Relaxed crystal structures

NiMn2F6 (P2), relaxed in r2SCAN+U:
{"group": "P2", "cell": {"a": 5.324, "b": 9.214, "c": 4.466, "beta": 90.03}, "sites": [["Ni", "1a", 0, 0, 0], ["Mn", "1c", 0.5, 0.4906, 0], ["Ni", "1b", 0, 0.3237, 0.5], ["Mn", "1b", 0, 0.6616, 0.5], ["Mn", "1d", 0.5, 0.1626, 0.5], ["Mn", "1d", 0.5, 0.834, 0.5], ["F", "2e", 0.3211, -0.0018, 0.2462], ["F", "2e", 0.844, 0.1618, 0.2549], ["F", "2e", 0.8406, 0.8379, 0.2507], ["F", "2e", 0.838, 0.4854, 0.2625], ["F", "2e", 0.3192, 0.3276, 0.2603], ["F", "2e", 0.3369, 0.6617, 0.2559]]}

NiMnF4 (Cmmm), relaxed in HSE06:
{"group": "Cmmm", "cell": {"a": 6.765, "b": 6.814, "c": 3.184}, "sites": [["Ni", "2a", 0, 0, 0], ["Mn", "2c", 0.5, 0, 0.5], ["F", "4g", 0.2954, 0, 0], ["F", "4j", 0, 0.1882, 0.5]]}

NiMnF4 (P21/c), relaxed in r2SCAN+U:
{"group": "P2_1/c", "cell": {"a": 5.705, "b": 4.814, "c": 5.697, "beta": 111.56}, "sites": [["Ni", "2a", 0, 0, 0], ["Mn", "2d", 0.5, 0, 0.5], ["F", "4e", 0.861, 0.2964, 0.1641], ["F", "4e", 0.3415, 0.3241, 0.6348]]}

NiMnF4 (P21212), relaxed in r2SCAN+U:
{"group": "P2_12_12", "cell": {"a": 5.266, "b": 4.705, "c": 5.782}, "sites": [["Ni", "2a", 0, 0, 0.9064], ["Mn", "2b", 0, 0.5, 0.4032], ["F", "4c", 0.1779, 0.2593, 0.1293], ["F", "4c", 0.3391, 0.7263, 0.3522]]}
